Relaxed structures: Fm-3m CaO(100) on Fd-3m Si(111)

9 cells of CaO(100) on 8 of Si(111), with [01-3] along [10-1]; the film is strained by +2.9% and −3.9% in the plane and +0.6% along its normal. The learned potential PET-MAD placed the film on the substrate, for up to three pairs of terminations. DFT then relaxed up to 6 Å on each side of the interface, with the rest of the substrate held and the rest of the film rigid, and the same atoms of each slab alone.

The interface (72 Ca, 8 H, 72 O and 128 Si atoms), relaxed in r2SCAN+rVV10:
280
Lattice="-7.6806 0 0 3.8403 -13.3032 0 0 0 57.6" pbc="T T F"
H -3.829 -13.297 7.017
H 0.012 -13.297 7.017
H -1.909 -9.972 7.017
H 1.932 -9.972 7.017
H -3.829 -6.646 7.017
H 0.012 -6.646 7.017
H -5.749 -3.32 7.017
H -1.909 -3.32 7.017
Si -3.832 -13.299 8.51
Si 0.009 -13.299 8.51
Si -1.912 -9.973 8.51
Si 1.929 -9.973 8.51
Si -3.832 -6.648 8.51
Si 0.009 -6.648 8.51
Si -5.752 -3.322 8.51
Si -1.912 -3.322 8.51
Si -1.913 -12.192 9.266
Si 1.928 -12.192 9.266
Si -3.833 -8.866 9.266
Si 0.008 -8.866 9.266
Si -5.753 -5.54 9.266
Si -1.913 -5.54 9.266
Si -3.833 -2.215 9.266
Si 0.008 -2.215 9.266
Si -1.911 -12.191 11.616
Si 1.929 -12.191 11.616
Si -3.831 -8.865 11.616
Si 0.009 -8.865 11.616
Si -5.751 -5.539 11.616
Si -1.911 -5.539 11.616
Si -3.831 -2.214 11.616
Si 0.009 -2.214 11.616
Si -3.831 -11.083 12.395
Si 0.01 -11.083 12.395
Si -1.911 -7.757 12.395
Si 1.93 -7.757 12.395
Si -3.831 -4.431 12.395
Si 0.01 -4.431 12.395
Si -5.751 -1.106 12.395
Si -1.911 -1.106 12.395
Si -3.84 -11.086 14.742
Si 0 -11.086 14.742
Si -1.92 -7.76 14.742
Si 1.92 -7.76 14.742
Si -3.84 -4.434 14.742
Si 0 -4.434 14.742
Si -5.76 -1.109 14.742
Si -1.92 -1.109 14.742
Si -1.92 -9.977 15.526
Si 1.92 -9.977 15.526
Si -3.84 -6.652 15.526
Si 0 -6.652 15.526
Si -5.76 -3.326 15.526
Si -1.92 -3.326 15.526
Si -3.84 0 15.526
Si 0 0 15.526
Si -1.92 -9.977 17.877
Si 1.92 -9.977 17.877
Si -3.84 -6.652 17.877
Si 0 -6.652 17.877
Si -5.76 -3.326 17.877
Si -1.92 -3.326 17.877
Si -3.84 0 17.877
Si 0 0 17.877
Si -1.92 -12.195 18.661
Si 1.92 -12.195 18.661
Si -3.84 -8.869 18.661
Si 0 -8.869 18.661
Si -5.76 -5.543 18.661
Si -1.92 -5.543 18.661
Si -3.84 -2.217 18.661
Si 0 -2.217 18.661
Si -1.92 -12.195 21.013
Si 1.92 -12.195 21.013
Si -3.84 -8.869 21.013
Si 0 -8.869 21.013
Si -5.76 -5.543 21.013
Si -1.92 -5.543 21.013
Si -3.84 -2.217 21.013
Si 0 -2.217 21.013
Si -3.84 -11.086 21.797
Si 0 -11.086 21.797
Si -1.92 -7.76 21.797
Si 1.92 -7.76 21.797
Si -3.84 -4.434 21.797
Si 0 -4.434 21.797
Si -5.76 -1.109 21.797
Si -1.92 -1.109 21.797
Si -3.84 -11.086 24.149
Si 0 -11.086 24.149
Si -1.92 -7.76 24.149
Si 1.92 -7.76 24.149
Si -3.84 -4.434 24.149
Si 0 -4.434 24.149
Si -5.76 -1.109 24.149
Si -1.92 -1.109 24.149
Si -1.92 -9.977 24.932
Si 1.92 -9.977 24.932
Si -3.84 -6.652 24.932
Si 0 -6.652 24.932
Si -5.76 -3.326 24.932
Si -1.92 -3.326 24.932
Si -3.84 0 24.932
Si 0 0 24.932
Si 1.898 -9.976 27.249
Si -3.852 -0.009 27.245
Si 3.833 -13.292 27.302
Si -1.949 -9.974 27.302
Si 0.011 -6.676 27.295
Si -3.822 -6.612 27.316
Si -5.759 -3.378 27.289
Si -1.915 -3.307 27.304
Si 1.875 -12.178 28.022
Si -3.894 -8.841 28.021
Si -3.879 -2.205 28.036
Si -1.899 -12.205 28.057
Si -0.007 -8.902 28.081
Si -1.856 -5.515 28.1
Si 0.044 -2.216 28.052
Si -5.78 -5.588 28.169
Si 1.924 -12.21 30.345
Si -3.858 -8.9 30.34
Si -1.918 -12.207 30.419
Si -3.814 -2.236 30.363
Si 0.045 -2.168 30.406
Si -0.088 -8.905 30.451
Si -1.828 -5.534 30.455
Si -5.694 -5.594 30.586
Si -3.854 -11.101 31.11
Si -1.912 -1.104 31.11
Si -2.004 -7.761 31.181
Si -3.743 -4.42 31.168
Si 0.005 -11.152 31.316
Si 1.873 -7.935 31.327
Si 0.103 -4.326 31.346
Si -5.697 -1.095 31.317
O -0.003 -11.237 33.066
O 1.82 -8.217 33.055
O 0.187 -4.063 33.076
O -5.682 -1.043 33.067
Ca -2.548 -12.011 33.593
Ca 2.459 -10.571 33.613
Ca -0.854 -8.994 33.609
Ca -4.784 -3.281 33.626
Ca -0.438 -1.724 33.592
Ca -3.101 -0.272 33.618
Ca -3.565 -7.572 33.733
Ca -2.1 -4.746 33.695
Ca 1.025 -6.137 33.79
O 2.936 -12.796 34.006
O -2.985 -9.805 34.041
O -2.655 -2.49 34.04
O -1.172 -6.808 34.085
O -4.433 -5.49 34.084
Ca 2.94 -12.799 36.198
O -2.339 -12.087 36.163
Ca -0.047 -11.312 36.25
O 2.244 -10.557 36.158
Ca -3.023 -9.846 36.225
O -0.611 -9.121 36.189
O 1.024 -6.145 36.226
O -5.036 -3.173 36.179
Ca -2.618 -2.452 36.224
O -0.212 -1.736 36.166
Ca -5.606 -0.982 36.249
O -3.308 -0.208 36.156
Ca 1.671 -8.354 36.3
O -3.717 -7.652 36.259
Ca -1.327 -6.886 36.255
Ca -4.313 -5.405 36.258
O -1.931 -4.647 36.266
Ca 0.355 -3.939 36.293
O 2.937 -12.799 38.625
Ca -2.397 -12.06 38.625
O -0.05 -11.321 38.625
Ca 2.297 -10.582 38.625
O -3.037 -9.843 38.625
Ca -0.69 -9.104 38.625
O 1.657 -8.364 38.625
Ca -3.677 -7.625 38.625
O -1.33 -6.886 38.625
Ca 1.017 -6.147 38.625
O -4.317 -5.408 38.625
Ca -1.97 -4.669 38.625
O 0.377 -3.93 38.625
Ca -4.957 -3.191 38.625
O -2.61 -2.452 38.625
Ca -0.263 -1.713 38.625
O -5.597 -0.974 38.625
Ca -3.25 -0.235 38.625
Ca 2.937 -12.799 41.036
O -2.397 -12.06 41.036
Ca -0.05 -11.321 41.036
O 2.297 -10.582 41.036
Ca -3.037 -9.843 41.036
O -0.69 -9.104 41.036
Ca 1.657 -8.364 41.036
O -3.677 -7.625 41.036
Ca -1.33 -6.886 41.036
O 1.017 -6.147 41.036
Ca -4.317 -5.408 41.036
O -1.97 -4.669 41.036
Ca 0.377 -3.93 41.036
O -4.957 -3.191 41.036
Ca -2.61 -2.452 41.036
O -0.263 -1.713 41.036
Ca -5.597 -0.974 41.036
O -3.25 -0.235 41.036
O 2.937 -12.799 43.447
Ca -2.397 -12.06 43.447
O -0.05 -11.321 43.447
Ca 2.297 -10.582 43.447
O -3.037 -9.843 43.447
Ca -0.69 -9.104 43.447
O 1.657 -8.364 43.447
Ca -3.677 -7.625 43.447
O -1.33 -6.886 43.447
Ca 1.017 -6.147 43.447
O -4.317 -5.408 43.447
Ca -1.97 -4.669 43.447
O 0.377 -3.93 43.447
Ca -4.957 -3.191 43.447
O -2.61 -2.452 43.447
Ca -0.263 -1.713 43.447
O -5.597 -0.974 43.447
Ca -3.25 -0.235 43.447
Ca 2.937 -12.799 45.857
O -2.397 -12.06 45.857
Ca -0.05 -11.321 45.857
O 2.297 -10.582 45.857
Ca -3.037 -9.843 45.857
O -0.69 -9.104 45.857
Ca 1.657 -8.364 45.857
O -3.677 -7.625 45.857
Ca -1.33 -6.886 45.857
O 1.017 -6.147 45.857
Ca -4.317 -5.408 45.857
O -1.97 -4.669 45.857
Ca 0.377 -3.93 45.857
O -4.957 -3.191 45.857
Ca -2.61 -2.452 45.857
O -0.263 -1.713 45.857
Ca -5.597 -0.974 45.857
O -3.25 -0.235 45.857
O 2.934 -12.799 48.245
O -0.053 -11.321 48.245
O -3.04 -9.843 48.245
O 1.654 -8.365 48.245
O -1.333 -6.886 48.245
O -4.32 -5.408 48.245
O 0.374 -3.93 48.245
O -2.613 -2.452 48.245
O -5.6 -0.974 48.245
Ca -2.393 -12.059 48.256
Ca 2.301 -10.581 48.256
Ca -0.686 -9.103 48.256
Ca -3.673 -7.625 48.256
Ca 1.02 -6.146 48.256
Ca -1.966 -4.668 48.256
Ca -4.953 -3.19 48.256
Ca -0.26 -1.712 48.256
Ca -3.247 -0.234 48.256
Ca 2.937 -12.8 50.633
O -2.398 -12.061 50.597
Ca -0.05 -11.321 50.633
O 2.296 -10.583 50.597
Ca -3.036 -9.843 50.633
O -0.691 -9.105 50.597
Ca 1.657 -8.365 50.633
O -3.678 -7.627 50.597
Ca -1.33 -6.887 50.633
O 1.016 -6.149 50.597
Ca -4.316 -5.409 50.633
O -1.971 -4.67 50.597
Ca 0.377 -3.931 50.633
O -4.958 -3.192 50.597
Ca -2.61 -2.453 50.633
O -0.264 -1.714 50.597
Ca -5.597 -0.975 50.633
O -3.251 -0.236 50.597

The strained slab of Fm-3m CaO(100) alone (72 Ca and 72 O atoms), relaxed in r2SCAN+rVV10:
144
Lattice="-7.6806 0 0 3.8403 -13.3032 0 0 0 30.24" pbc="T T F"
Ca -2.399 -12.068 6.739
Ca 2.295 -10.589 6.739
Ca -0.692 -9.111 6.739
Ca -3.679 -7.633 6.739
Ca 1.014 -6.155 6.739
Ca -1.972 -4.677 6.739
Ca -4.959 -3.199 6.739
Ca -0.266 -1.721 6.739
Ca -3.253 -0.243 6.739
O 2.934 -12.807 6.762
O -0.053 -11.329 6.762
O -3.04 -9.851 6.762
O 1.654 -8.373 6.762
O -1.333 -6.895 6.762
O -4.32 -5.416 6.762
O 0.374 -3.938 6.762
O -2.613 -2.46 6.762
O -5.6 -0.982 6.762
Ca 2.934 -12.807 9.11
O -2.399 -12.068 9.099
Ca -0.052 -11.329 9.11
O 2.294 -10.589 9.099
Ca -3.039 -9.85 9.11
O -0.693 -9.111 9.099
Ca 1.654 -8.372 9.11
O -3.68 -7.633 9.099
Ca -1.333 -6.894 9.11
O 1.014 -6.155 9.099
Ca -4.319 -5.416 9.11
O -1.973 -4.677 9.099
Ca 0.374 -3.938 9.11
O -4.96 -3.199 9.099
Ca -2.613 -2.46 9.11
O -0.266 -1.721 9.099
Ca -5.599 -0.982 9.11
O -3.253 -0.243 9.099
O 2.935 -12.807 11.505
Ca -2.399 -12.067 11.505
O -0.052 -11.328 11.505
Ca 2.295 -10.589 11.505
O -3.039 -9.85 11.505
Ca -0.692 -9.111 11.505
O 1.654 -8.372 11.505
Ca -3.679 -7.633 11.505
O -1.332 -6.894 11.505
Ca 1.014 -6.155 11.505
O -4.319 -5.416 11.505
Ca -1.973 -4.677 11.505
O 0.374 -3.938 11.505
Ca -4.959 -3.199 11.505
O -2.613 -2.46 11.505
Ca -0.266 -1.72 11.505
O -5.599 -0.981 11.505
Ca -3.253 -0.242 11.505
Ca 2.935 -12.807 13.915
O -2.399 -12.067 13.915
Ca -0.052 -11.328 13.915
O 2.295 -10.589 13.915
Ca -3.039 -9.85 13.915
O -0.692 -9.111 13.915
Ca 1.654 -8.372 13.915
O -3.679 -7.633 13.915
Ca -1.332 -6.894 13.915
O 1.014 -6.155 13.915
Ca -4.319 -5.416 13.915
O -1.973 -4.677 13.915
Ca 0.374 -3.938 13.915
O -4.959 -3.199 13.915
Ca -2.613 -2.46 13.915
O -0.266 -1.72 13.915
Ca -5.599 -0.981 13.915
O -3.253 -0.242 13.915
O 2.935 -12.807 16.326
Ca -2.399 -12.067 16.326
O -0.052 -11.328 16.326
Ca 2.295 -10.589 16.326
O -3.039 -9.85 16.326
Ca -0.692 -9.111 16.326
O 1.654 -8.372 16.326
Ca -3.679 -7.633 16.326
O -1.332 -6.894 16.326
Ca 1.014 -6.155 16.326
O -4.319 -5.416 16.326
Ca -1.973 -4.677 16.326
O 0.374 -3.938 16.326
Ca -4.959 -3.199 16.326
O -2.613 -2.46 16.326
Ca -0.266 -1.72 16.326
O -5.599 -0.981 16.326
Ca -3.253 -0.242 16.326
Ca 2.935 -12.807 18.737
O -2.399 -12.067 18.737
Ca -0.052 -11.328 18.737
O 2.295 -10.589 18.737
Ca -3.039 -9.85 18.737
O -0.692 -9.111 18.737
Ca 1.654 -8.372 18.737
O -3.679 -7.633 18.737
Ca -1.332 -6.894 18.737
O 1.014 -6.155 18.737
Ca -4.319 -5.416 18.737
O -1.973 -4.677 18.737
Ca 0.374 -3.938 18.737
O -4.959 -3.199 18.737
Ca -2.613 -2.46 18.737
O -0.266 -1.72 18.737
Ca -5.599 -0.981 18.737
O -3.253 -0.242 18.737
O 2.931 -12.807 21.124
Ca -2.396 -12.067 21.135
O -0.056 -11.329 21.124
Ca 2.298 -10.589 21.135
O -3.042 -9.851 21.124
Ca -0.689 -9.11 21.135
O 1.651 -8.372 21.124
Ca -3.676 -7.632 21.135
O -1.336 -6.894 21.124
Ca 1.018 -6.154 21.135
O -4.322 -5.416 21.124
Ca -1.969 -4.676 21.135
O 0.371 -3.938 21.124
Ca -4.956 -3.198 21.135
O -2.616 -2.46 21.124
Ca -0.262 -1.72 21.135
O -5.603 -0.982 21.124
Ca -3.249 -0.242 21.135
Ca 2.935 -12.807 23.512
O -2.4 -12.069 23.477
Ca -0.052 -11.329 23.512
O 2.293 -10.591 23.477
Ca -3.039 -9.851 23.512
O -0.694 -9.113 23.477
Ca 1.655 -8.373 23.512
O -3.68 -7.634 23.477
Ca -1.332 -6.895 23.512
O 1.013 -6.156 23.477
Ca -4.319 -5.417 23.512
O -1.974 -4.678 23.477
Ca 0.374 -3.938 23.512
O -4.96 -3.2 23.477
Ca -2.612 -2.46 23.512
O -0.267 -1.722 23.477
Ca -5.599 -0.982 23.512
O -3.254 -0.244 23.477
